Relaxed structures from a DFT study of these cases:
- bis(ethylcyclopentadienyl)ruthenium adsorbed on a full inhibitor layer of bis(dimethylamino)dimethylsilane (bound by SiMe2(NMe2)2 → SiC6H17N2* + ½ H2; 0.7 per nm²) on bare Co(0001)
- the reaction Ru(EtCp)2 → C14H17Ru* + H* (by C-H scission; Ru(EtCp)2 = bis(ethylcyclopentadienyl)ruthenium) at a full inhibitor layer of bis(dimethylamino)dimethylsilane (bound by SiMe2(NMe2)2 → SiC6H17N2* + ½ H2; 0.7 per nm²) on bare Co(0001)
- the reaction Ru(EtCp)2 → Ru(EtCp)* + EtCp* (Ru(EtCp)2 = bis(ethylcyclopentadienyl)ruthenium) at a full inhibitor layer of bis(dimethylamino)dimethylsilane (bound by SiMe2(NMe2)2 → SiC6H17N2* + ½ H2; 0.7 per nm²) on bare Co(0001)
- the reaction [C6H17N2Si]* + Ru(EtCp)2 → EtCp* + [C6H17N2Si]Ru(EtCp)* (Ru(EtCp)2 = bis(ethylcyclopentadienyl)ruthenium) at a full inhibitor layer of bis(dimethylamino)dimethylsilane (bound by SiMe2(NMe2)2 → SiC6H17N2* + ½ H2; 0.7 per nm²) on bare Co(0001)

They can include metastable forms and reference structures, such as a clean host or a free molecule. Learned potentials proposed many of the starting structures, and made any amorphous part.

A slab (C20Co112H35N2RuSi, net moment 199.7 μB), relaxed in r2SCAN+rVV10 with the first 56 atoms held:
171
Lattice="13.0347 0 0 -6.5174 11.2884 0 0 0 27.5" pbc="T T F"
Co 3.724 0.537 6
Co 10.242 0.537 6
Co -0.466 1.344 6
Co 6.052 1.344 6
Co 1.862 2.15 6
Co 8.38 2.15 6
Co 4.19 2.957 6
Co 10.707 2.957 6
Co 0 3.763 6
Co 6.517 3.763 6
Co 2.328 4.569 6
Co 8.845 4.569 6
Co -1.862 5.375 6
Co 4.655 5.375 6
Co 0.465 6.182 6
Co 6.983 6.182 6
Co -3.724 6.988 6
Co 2.793 6.988 6
Co -1.397 7.794 6
Co 5.121 7.794 6
Co 0.931 8.601 6
Co 7.448 8.601 6
Co -3.259 9.407 6
Co 3.259 9.407 6
Co -0.931 10.213 6
Co 5.586 10.213 6
Co -5.121 11.02 6
Co 1.397 11.02 6
Co 5.121 0.269 8.001
Co 11.638 0.269 8.001
Co 0.931 1.075 8.001
Co 7.448 1.075 8.001
Co 3.259 1.881 8.001
Co 9.776 1.881 8.001
Co -0.931 2.688 8.001
Co 5.586 2.688 8.001
Co 1.397 3.494 8.001
Co 7.914 3.494 8.001
Co 3.724 4.3 8.001
Co 10.242 4.3 8.001
Co -0.465 5.107 8.001
Co 6.052 5.107 8.001
Co 1.862 5.913 8.001
Co 8.38 5.913 8.001
Co -2.328 6.719 8.001
Co 4.19 6.719 8.001
Co 0 7.526 8.001
Co 6.517 7.526 8.001
Co -4.19 8.332 8.001
Co 2.328 8.332 8.001
Co -1.862 9.138 8.001
Co 4.655 9.138 8.001
Co 0.466 9.945 8.001
Co 6.983 9.945 8.001
Co -3.724 10.751 8.001
Co 2.793 10.751 8.001
Co 10.245 0.538 10.046
Co 3.733 0.552 10.048
Co 8.382 2.16 10.04
Co -3.719 6.991 10.047
Co -1.381 7.799 10.049
Co 0.938 8.597 10.049
Co 7.452 8.6 10.049
Co -3.246 9.407 10.042
Co 3.256 9.409 10.039
Co -0.923 10.222 10.046
Co 5.595 10.227 10.04
Co -5.115 11.03 10.034
Co 1.397 11.024 10.05
Co -0.467 1.367 10.065
Co 6.054 1.365 10.055
Co 1.882 2.162 10.062
Co 4.199 2.973 10.114
Co 10.73 2.958 10.089
Co 0.012 3.755 10.12
Co 6.506 3.782 10.095
Co 2.339 4.572 10.067
Co 8.867 4.568 10.061
Co -1.842 5.376 10.085
Co 4.685 5.379 10.101
Co 0.468 6.166 10.075
Co 6.984 6.178 10.103
Co 2.814 6.978 10.056
Co 5.122 7.795 10.057
Co 5.14 0.258 11.948
Co 0.915 1.085 11.941
Co 4.634 9.184 11.931
Co -3.723 10.733 11.932
Co 11.642 0.282 11.973
Co 7.456 1.074 11.959
Co 3.276 1.846 12.043
Co 9.756 1.845 11.956
Co 1.448 3.467 12.022
Co 7.919 3.485 11.962
Co 10.256 4.287 12.016
Co 1.861 5.921 11.981
Co 8.429 5.915 11.976
Co 4.162 6.705 12.04
Co -2.318 6.763 11.956
Co 0.009 7.522 11.985
Co 6.493 7.584 11.998
Co -4.19 8.343 11.963
Co 2.324 8.33 11.964
Co -1.851 9.14 11.971
Co 0.474 9.94 11.968
Co 6.99 9.965 11.96
Co 2.784 10.744 11.972
Co -0.945 2.707 12.149
Co 5.613 2.673 12.069
Co 3.695 4.311 12.084
Co -0.456 5.096 12.071
Co 6.115 5.106 12.16
C -1.488 3.921 13.743
C 5.642 6.645 13.704
H -2.518 4.402 13.831
H 6.182 7.633 13.808
H -0.8 4.805 13.923
H 8.38 6.154 14.035
H 5.909 0.089 14.103
H 2.838 0.308 14.068
C 4.224 6.565 14.061
Ru 4.016 3.151 14.212
C 6.335 5.471 14.224
H 11.333 0.745 14.268
H 3.678 7.445 14.387
H 9.261 2.032 14.47
C 3.21 1.109 14.694
C 4.058 5.33 14.849
C 7.737 5.613 14.76
H 8.209 4.642 14.908
H 6.241 11.198 14.903
H 1.348 2.311 15.043
C 5.35 4.724 15.008
H -2.146 9.666 15.062
C 5.606 0.159 15.162
C 11.899 0.536 15.184
C 4.501 1.142 15.322
C 2.395 2.145 15.26
C 9.01 2.251 15.514
H 7.961 2.586 15.515
Si -1.487 3.282 15.535
H -0.466 9.358 15.492
H 3.295 5.342 15.616
C -1.3 10.048 15.639
H 6.493 0.518 15.692
N -0.702 1.763 15.822
H 4.729 11.231 15.841
H 5.697 4.281 15.932
H 7.383 7.429 15.906
H 9.056 1.302 16.073
N 9.884 3.272 16.061
C 7.781 6.422 16.06
C 3.183 2.807 16.243
H 0.456 4.65 16.155
C 4.462 2.191 16.269
H -1.04 5.555 16.35
H 8.809 6.512 16.417
C -0.573 4.581 16.521
H -1.574 10.049 16.697
H 7.187 5.947 16.844
H 5.292 2.465 16.904
H 2.864 3.631 16.864
H 0.724 0.752 16.979
C -0.092 1.473 17.109
C 9.544 3.559 17.44
H 8.497 3.882 17.505
H 0.336 2.37 17.555
H -0.54 4.409 17.597
H 12.225 1.038 17.821
H 10.161 4.364 17.837
H 9.656 2.681 18.098

A slab (C20Co112H35N2RuSi, net moment 199.8 μB), relaxed in r2SCAN+rVV10 with the first 56 atoms held:
171
Lattice="13.0347 0 0 -6.5174 11.2884 0 0 0 27.5" pbc="T T F"
Co 3.724 0.537 6
Co 10.242 0.537 6
Co -0.466 1.344 6
Co 6.052 1.344 6
Co 1.862 2.15 6
Co 8.38 2.15 6
Co 4.19 2.957 6
Co 10.707 2.957 6
Co 0 3.763 6
Co 6.517 3.763 6
Co 2.328 4.569 6
Co 8.845 4.569 6
Co -1.862 5.375 6
Co 4.655 5.375 6
Co 0.465 6.182 6
Co 6.983 6.182 6
Co -3.724 6.988 6
Co 2.793 6.988 6
Co -1.397 7.794 6
Co 5.121 7.794 6
Co 0.931 8.601 6
Co 7.448 8.601 6
Co -3.259 9.407 6
Co 3.259 9.407 6
Co -0.931 10.213 6
Co 5.586 10.213 6
Co -5.121 11.02 6
Co 1.397 11.02 6
Co 5.121 0.269 8.001
Co 11.638 0.269 8.001
Co 0.931 1.075 8.001
Co 7.448 1.075 8.001
Co 3.259 1.881 8.001
Co 9.776 1.881 8.001
Co -0.931 2.688 8.001
Co 5.586 2.688 8.001
Co 1.397 3.494 8.001
Co 7.914 3.494 8.001
Co 3.724 4.3 8.001
Co 10.242 4.3 8.001
Co -0.465 5.107 8.001
Co 6.052 5.107 8.001
Co 1.862 5.913 8.001
Co 8.38 5.913 8.001
Co -2.328 6.719 8.001
Co 4.19 6.719 8.001
Co 0 7.526 8.001
Co 6.517 7.526 8.001
Co -4.19 8.332 8.001
Co 2.328 8.332 8.001
Co -1.862 9.138 8.001
Co 4.655 9.138 8.001
Co 0.466 9.945 8.001
Co 6.983 9.945 8.001
Co -3.724 10.751 8.001
Co 2.793 10.751 8.001
Co 3.731 0.543 10.035
Co -3.248 9.405 10.043
Co 3.259 9.413 10.039
Co 5.593 10.226 10.043
Co -5.12 11.026 10.038
Co 10.242 0.549 10.067
Co -0.47 1.365 10.079
Co 6.055 1.36 10.067
Co 1.863 2.164 10.05
Co 8.392 2.151 10.058
Co 4.198 2.976 10.098
Co 10.724 2.956 10.089
Co 0.003 3.757 10.093
Co 6.507 3.774 10.072
Co 2.339 4.567 10.083
Co 8.864 4.571 10.053
Co -1.849 5.378 10.059
Co 4.674 5.381 10.107
Co 0.48 6.182 10.058
Co 6.986 6.181 10.086
Co -3.712 6.995 10.052
Co 2.815 6.985 10.064
Co -1.381 7.8 10.055
Co 5.124 7.793 10.065
Co 0.937 8.605 10.056
Co 7.45 8.594 10.059
Co -0.925 10.225 10.059
Co 1.395 11.023 10.058
Co 7.901 3.489 11.936
Co 4.634 9.167 11.941
Co -3.732 10.729 11.933
Co 5.114 0.275 11.97
Co 11.655 0.251 11.974
Co 0.933 1.078 11.956
Co 7.454 1.073 11.979
Co 3.258 1.853 11.977
Co 9.773 1.864 12.038
Co 1.411 3.476 12.029
Co 10.271 4.315 12.001
Co -0.429 5.123 11.978
Co 1.867 5.926 11.986
Co 8.435 5.918 11.963
Co -2.303 6.733 11.973
Co 0.009 7.542 11.987
Co 6.488 7.552 12.023
Co -4.185 8.336 11.973
Co 2.326 8.339 11.965
Co -1.855 9.138 11.978
Co 6.991 9.941 11.966
Co 0.461 9.952 11.988
Co 2.783 10.752 11.974
Co -0.926 2.695 12.127
Co 5.596 2.675 12.064
Co 3.695 4.303 12.108
Co 6.119 5.097 12.089
Co 4.159 6.695 12.064
C 10.726 2.996 13.697
C 5.633 6.45 13.725
H 10.182 3.982 13.837
H 9.911 2.242 13.912
H 6.167 7.422 13.896
H 8.404 5.852 14.048
C 6.323 5.222 14.131
C 4.212 6.329 14.078
H 11.367 0.428 14.238
Ru 3.856 2.905 14.177
H -2.54 11.102 14.205
H 3.653 7.187 14.441
H 1.542 0.955 14.504
H 0.66 4.243 14.674
C 7.714 5.299 14.716
C 3.75 0.695 14.796
H 6.563 0.822 14.809
H 8.135 4.292 14.81
C 4.055 5.051 14.812
C 5.341 4.413 14.868
C 2.465 1.281 14.961
H -0.614 5.396 15.058
H 6.129 10.867 15.112
C 11.813 0.286 15.229
Si -1.425 3.095 15.353
C -0.151 4.454 15.376
C 4.689 1.396 15.613
H 3.339 5.047 15.628
H 5.73 3.904 15.74
C 6.127 1.039 15.792
N -0.776 1.545 15.779
C 2.585 2.34 15.906
H 4.531 11.089 15.859
H 9.141 1.995 15.963
H 7.371 7.032 15.979
C 7.753 6.012 16.068
H 6.667 1.9 16.192
C 3.938 2.384 16.33
H 1.784 2.969 16.251
H -0.694 10.238 16.291
H 0.284 4.626 16.365
H 8.778 6.062 16.434
N 10.416 3.57 16.538
C -0.203 11.118 16.71
C 9.356 2.626 16.83
H 7.145 5.492 16.813
H 0.858 10.888 16.826
H 4.344 3.084 17.046
C -0.319 1.388 17.149
H 8.43 3.155 17.091
H 0.553 0.724 17.197
H -1.647 5.217 17.41
H -0.026 2.349 17.578
H 5.892 0.014 17.7
H 9.6 1.96 17.675
C -2.333 4.415 17.68
H 11.934 0.96 17.796
H 9.78 4.879 18.047
H -1.897 3.858 18.526

A slab (C6Co112H17N2Si, net moment 200.2 μB), relaxed in r2SCAN+rVV10 with the first 56 atoms held:
138
Lattice="13.0347 0 0 -6.5174 11.2884 0 0 0 25" pbc="T T F"
Co 3.724 0.537 6
Co 10.242 0.537 6
Co -0.466 1.344 6
Co 6.052 1.344 6
Co 1.862 2.15 6
Co 8.38 2.15 6
Co 4.19 2.957 6
Co 10.707 2.957 6
Co 0 3.763 6
Co 6.517 3.763 6
Co 2.328 4.569 6
Co 8.845 4.569 6
Co -1.862 5.375 6
Co 4.655 5.375 6
Co 0.465 6.182 6
Co 6.983 6.182 6
Co -3.724 6.988 6
Co 2.793 6.988 6
Co -1.397 7.794 6
Co 5.121 7.794 6
Co 0.931 8.601 6
Co 7.448 8.601 6
Co -3.259 9.407 6
Co 3.259 9.407 6
Co -0.931 10.213 6
Co 5.586 10.213 6
Co -5.121 11.02 6
Co 1.397 11.02 6
Co 5.121 0.269 8.001
Co 11.638 0.269 8.001
Co 0.931 1.075 8.001
Co 7.448 1.075 8.001
Co 3.259 1.881 8.001
Co 9.776 1.881 8.001
Co -0.931 2.688 8.001
Co 5.586 2.688 8.001
Co 1.397 3.494 8.001
Co 7.914 3.494 8.001
Co 3.724 4.3 8.001
Co 10.242 4.3 8.001
Co -0.465 5.107 8.001
Co 6.052 5.107 8.001
Co 1.862 5.913 8.001
Co 8.38 5.913 8.001
Co -2.328 6.719 8.001
Co 4.19 6.719 8.001
Co 0 7.526 8.001
Co 6.517 7.526 8.001
Co -4.19 8.332 8.001
Co 2.328 8.332 8.001
Co -1.862 9.138 8.001
Co 4.655 9.138 8.001
Co 0.466 9.945 8.001
Co 6.983 9.945 8.001
Co -3.724 10.751 8.001
Co 2.793 10.751 8.001
Co 0 3.771 10.045
Co 2.337 4.577 10.047
Co 5.591 10.214 10.038
Co 3.735 0.546 10.052
Co 10.243 0.556 10.054
Co -0.433 1.351 10.099
Co 6.06 1.354 10.062
Co 1.856 2.139 10.09
Co 8.394 2.156 10.079
Co 4.195 2.966 10.054
Co 10.712 2.961 10.077
Co 6.528 3.769 10.059
Co 8.863 4.572 10.08
Co -1.865 5.379 10.073
Co 4.665 5.381 10.066
Co 0.473 6.194 10.052
Co 6.994 6.185 10.061
Co -3.719 6.998 10.067
Co 2.805 6.999 10.06
Co -1.391 7.803 10.061
Co 5.131 7.794 10.059
Co 0.937 8.611 10.063
Co 7.458 8.61 10.057
Co -3.257 9.417 10.055
Co 3.263 9.414 10.054
Co -0.926 10.221 10.063
Co 1.397 11.027 10.06
Co -5.124 11.053 10.094
Co 11.629 0.225 11.931
Co 5.118 0.274 11.984
Co 7.454 1.08 11.989
Co 3.259 1.887 11.975
Co 9.787 1.863 12.047
Co -0.929 2.711 12.002
Co 5.588 2.687 11.986
Co 1.404 3.518 11.953
Co 7.899 3.501 11.984
Co 3.727 4.301 11.986
Co -0.441 5.14 11.957
Co 6.059 5.113 11.989
Co 1.879 5.93 11.975
Co 8.392 5.912 11.99
Co -2.325 6.731 11.988
Co 4.197 6.719 11.991
Co 0.001 7.542 11.985
Co 6.524 7.522 11.985
Co -4.184 8.342 11.992
Co 2.329 8.335 11.989
Co -1.86 9.147 11.986
Co 4.651 9.125 11.967
Co 6.992 9.937 11.969
Co 0.464 9.952 11.99
Co 2.784 10.744 11.974
Co -3.729 10.76 11.976
Co 10.26 4.314 12.063
Co 0.888 1.113 12.252
C 10.948 2.836 13.692
H 10.161 2.091 13.971
H 10.545 3.802 14.081
H 0.958 4.359 14.338
N 0.492 1.218 14.388
H 5.475 11.024 14.418
H -5.904 10.393 14.477
H 2.292 2.301 14.726
H 2.446 0.541 14.813
C 6.475 11.197 14.831
Si -0.665 2.556 14.905
C 1.803 1.388 15.064
C 0.322 4.105 15.191
H -0.363 4.945 15.336
H 10.19 0.831 15.542
H 6.416 11.148 15.926
H 0.971 4.043 16.066
H 1.68 1.42 16.156
N 11.648 2.104 16.405
C 10.522 1.193 16.515
H 9.668 1.684 16.999
H 10.784 0.313 17.118
H -0.114 3.241 17.641
C -0.924 2.52 17.715
H -0.566 1.665 18.306
H 11.295 2.988 18.281

A slab (C20Co112H35N2RuSi, net moment 200.4 μB), relaxed in r2SCAN+rVV10 with the first 56 atoms held:
171
Lattice="13.0347 0 0 -6.5174 11.2884 0 0 0 27.5" pbc="T T F"
Co 3.724 0.537 6
Co 10.242 0.537 6
Co -0.466 1.344 6
Co 6.052 1.344 6
Co 1.862 2.15 6
Co 8.38 2.15 6
Co 4.19 2.957 6
Co 10.707 2.957 6
Co 0 3.763 6
Co 6.517 3.763 6
Co 2.328 4.569 6
Co 8.845 4.569 6
Co -1.862 5.375 6
Co 4.655 5.375 6
Co 0.465 6.182 6
Co 6.983 6.182 6
Co -3.724 6.988 6
Co 2.793 6.988 6
Co -1.397 7.794 6
Co 5.121 7.794 6
Co 0.931 8.601 6
Co 7.448 8.601 6
Co -3.259 9.407 6
Co 3.259 9.407 6
Co -0.931 10.213 6
Co 5.586 10.213 6
Co -5.121 11.02 6
Co 1.397 11.02 6
Co 5.121 0.269 8.001
Co 11.638 0.269 8.001
Co 0.931 1.075 8.001
Co 7.448 1.075 8.001
Co 3.259 1.881 8.001
Co 9.776 1.881 8.001
Co -0.931 2.688 8.001
Co 5.586 2.688 8.001
Co 1.397 3.494 8.001
Co 7.914 3.494 8.001
Co 3.724 4.3 8.001
Co 10.242 4.3 8.001
Co -0.465 5.107 8.001
Co 6.052 5.107 8.001
Co 1.862 5.913 8.001
Co 8.38 5.913 8.001
Co -2.328 6.719 8.001
Co 4.19 6.719 8.001
Co 0 7.526 8.001
Co 6.517 7.526 8.001
Co -4.19 8.332 8.001
Co 2.328 8.332 8.001
Co -1.862 9.138 8.001
Co 4.655 9.138 8.001
Co 0.466 9.945 8.001
Co 6.983 9.945 8.001
Co -3.724 10.751 8.001
Co 2.793 10.751 8.001
Co 1.872 2.156 10.042
Co 8.392 2.152 10.047
Co 0.469 6.187 10.045
Co -1.382 7.818 10.041
Co 5.127 7.797 10.05
Co 7.444 8.6 10.033
Co -3.238 9.416 10.049
Co 3.265 9.411 10.046
Co -5.115 11.018 10.04
Co 1.404 11.023 10.043
Co 3.727 0.549 10.053
Co 10.27 0.546 10.105
Co -0.485 1.345 10.101
Co 6.048 1.367 10.07
Co 4.207 2.971 10.092
Co 10.714 2.965 10.084
Co -0.007 3.758 10.053
Co 6.509 3.771 10.074
Co 2.348 4.573 10.062
Co 8.867 4.568 10.063
Co -1.867 5.364 10.052
Co 4.659 5.359 10.118
Co 6.968 6.177 10.056
Co -3.719 7.006 10.088
Co 2.804 6.995 10.056
Co 0.944 8.605 10.058
Co -0.92 10.223 10.055
Co 5.58 10.251 10.083
Co 7.462 1.047 11.95
Co 0.941 1.09 11.939
Co 1.365 3.499 11.941
Co 5.119 0.236 11.961
Co 3.242 1.88 12.004
Co 9.75 1.898 11.998
Co 7.897 3.506 11.96
Co -0.421 5.127 11.966
Co 1.869 5.921 11.968
Co 8.357 5.902 12.003
Co -2.221 6.723 11.987
Co 4.203 6.737 11.998
Co 0.032 7.543 11.981
Co 6.561 7.54 11.984
Co 2.339 8.334 11.979
Co -4.208 8.405 12.027
Co -1.88 9.117 12.008
Co 4.66 9.124 11.953
Co 0.464 9.935 11.98
Co 6.989 9.959 11.952
Co 2.793 10.739 11.962
Co -3.724 10.771 11.963
Co 5.6 2.646 12.092
Co -0.962 2.71 12.058
Co 3.678 4.298 12.105
Co 10.244 4.376 12.089
Co 6.061 5.124 12.087
Co 11.666 0.254 12.218
C 10.732 2.831 13.689
H 9.775 2.229 13.815
Ru -3.614 7.001 13.826
C 4.183 3.105 14.009
C 6.363 3.897 13.991
C 5.573 2.678 14.089
H 10.452 3.83 14.09
C 4.116 4.55 14.102
C 5.486 5.049 14.081
H 3.371 2.454 14.328
H 7.411 3.933 14.284
N 11.738 0.219 14.449
H 1.135 2.187 14.364
H 5.786 5.993 14.518
H 6.342 9.721 14.546
H 9.622 0.063 14.624
H 5.412 0.608 14.603
H 7.052 1.223 14.607
H 3.293 5.084 14.559
H 3.964 9.812 14.57
H -5.719 11.192 14.595
C 6.02 1.479 14.88
H -1.11 9.175 14.907
C 6.384 10.743 14.943
Si 11.77 1.962 14.954
C 4.007 10.833 14.961
C 0.497 2.523 15.186
H 0.51 3.618 15.17
H -0.367 7.616 15.18
H -3.831 9.436 15.482
C -2.443 7.684 15.625
C -1.092 8.323 15.595
C -3.702 8.37 15.596
H 9.106 2.744 15.738
C 8.289 7.408 15.737
H 7.23 7.619 15.739
H -1.987 5.507 15.825
C 8.89 6.121 15.836
C -2.727 6.293 15.774
H 8.363 5.187 15.96
H 6.392 10.689 16.043
H 0.937 2.187 16.128
H 4.006 10.794 16.059
C 5.922 1.728 16.388
N 10.984 2.162 16.49
H 4.892 1.948 16.679
C 9.56 2.367 16.655
H 6.54 2.58 16.684
H 6.256 0.853 16.949
H 9.034 1.44 16.934
H 0.336 9.262 16.931
C -0.647 8.788 16.984
H 9.368 3.101 17.449
H -1.352 9.512 17.399
H -0.382 1.542 17.618
C 11.586 1.726 17.737
H -0.583 7.948 17.679
H 11.124 0.799 18.11
H 11.461 2.488 18.517

A slab (C6Co112H17N2Si, net moment 200.1 μB), relaxed in r2SCAN+rVV10 with the first 56 atoms held:
138
Lattice="13.0347 0 0 -6.5174 11.2884 0 0 0 25" pbc="T T F"
Co 3.724 0.537 6
Co 10.242 0.537 6
Co -0.466 1.344 6
Co 6.052 1.344 6
Co 1.862 2.15 6
Co 8.38 2.15 6
Co 4.19 2.957 6
Co 10.707 2.957 6
Co 0 3.763 6
Co 6.517 3.763 6
Co 2.328 4.569 6
Co 8.845 4.569 6
Co -1.862 5.375 6
Co 4.655 5.375 6
Co 0.465 6.182 6
Co 6.983 6.182 6
Co -3.724 6.988 6
Co 2.793 6.988 6
Co -1.397 7.794 6
Co 5.121 7.794 6
Co 0.931 8.601 6
Co 7.448 8.601 6
Co -3.259 9.407 6
Co 3.259 9.407 6
Co -0.931 10.213 6
Co 5.586 10.213 6
Co -5.121 11.02 6
Co 1.397 11.02 6
Co 5.121 0.269 8.001
Co 11.638 0.269 8.001
Co 0.931 1.075 8.001
Co 7.448 1.075 8.001
Co 3.259 1.881 8.001
Co 9.776 1.881 8.001
Co -0.931 2.688 8.001
Co 5.586 2.688 8.001
Co 1.397 3.494 8.001
Co 7.914 3.494 8.001
Co 3.724 4.3 8.001
Co 10.242 4.3 8.001
Co -0.465 5.107 8.001
Co 6.052 5.107 8.001
Co 1.862 5.913 8.001
Co 8.38 5.913 8.001
Co -2.328 6.719 8.001
Co 4.19 6.719 8.001
Co 0 7.526 8.001
Co 6.517 7.526 8.001
Co -4.19 8.332 8.001
Co 2.328 8.332 8.001
Co -1.862 9.138 8.001
Co 4.655 9.138 8.001
Co 0.466 9.945 8.001
Co 6.983 9.945 8.001
Co -3.724 10.751 8.001
Co 2.793 10.751 8.001
Co 1.868 2.159 10.045
Co 3.263 9.41 10.049
Co -5.112 11.024 10.048
Co 3.734 0.545 10.059
Co 10.273 0.542 10.107
Co -0.482 1.341 10.11
Co 6.057 1.353 10.062
Co 8.391 2.152 10.052
Co 4.196 2.967 10.061
Co 10.714 2.969 10.077
Co -0.002 3.758 10.066
Co 6.523 3.77 10.054
Co 2.333 4.577 10.06
Co 8.86 4.575 10.071
Co -1.86 5.379 10.07
Co 4.661 5.383 10.064
Co 0.472 6.188 10.057
Co 6.991 6.185 10.062
Co -3.718 6.996 10.061
Co 2.802 6.993 10.062
Co -1.387 7.801 10.061
Co 5.132 7.8 10.051
Co 0.937 8.608 10.062
Co 7.454 8.606 10.054
Co -3.25 9.412 10.06
Co -0.924 10.222 10.062
Co 5.586 10.248 10.093
Co 1.405 11.028 10.054
Co 5.125 0.273 11.991
Co 0.955 1.087 11.952
Co 7.45 1.076 11.978
Co 3.269 1.887 11.977
Co 9.747 1.887 11.999
Co 5.585 2.688 11.988
Co 1.396 3.497 11.973
Co 7.886 3.508 11.962
Co 3.729 4.307 11.989
Co 10.253 4.33 12.048
Co -0.437 5.132 11.973
Co 6.054 5.118 11.989
Co 1.873 5.916 11.989
Co 8.386 5.918 11.986
Co -2.321 6.73 11.984
Co 4.194 6.721 11.989
Co 0.005 7.537 11.989
Co 6.522 7.53 11.984
Co -4.178 8.331 11.986
Co 2.329 8.329 11.979
Co -1.856 9.144 11.987
Co 4.654 9.124 11.959
Co 0.464 9.948 11.986
Co 7.007 9.936 11.97
Co 2.787 10.744 11.967
Co -3.711 10.754 11.977
Co -0.942 2.705 12.054
Co 11.675 0.249 12.227
C 10.732 2.862 13.659
H 9.77 2.276 13.811
H 10.469 3.865 14.067
N 11.721 0.235 14.405
H 1.171 2.187 14.365
H 3.928 9.839 14.547
H 9.599 0.103 14.585
H 6.295 9.722 14.594
H -5.738 11.18 14.591
Si 11.772 1.983 14.931
C 6.354 10.759 14.94
C 3.979 10.866 14.922
H 0.521 3.622 15.143
C 0.502 2.528 15.16
H 9.096 2.788 15.708
H 3.981 10.84 16.019
H 6.347 10.752 16.039
H 0.925 2.2 16.111
N 10.977 2.169 16.452
C 9.554 2.405 16.62
H 9.017 1.49 16.911
H 9.387 3.148 17.409
H -0.388 1.567 17.597
C 11.579 1.75 17.705
H 11.117 0.828 18.088
H 11.447 2.523 18.473
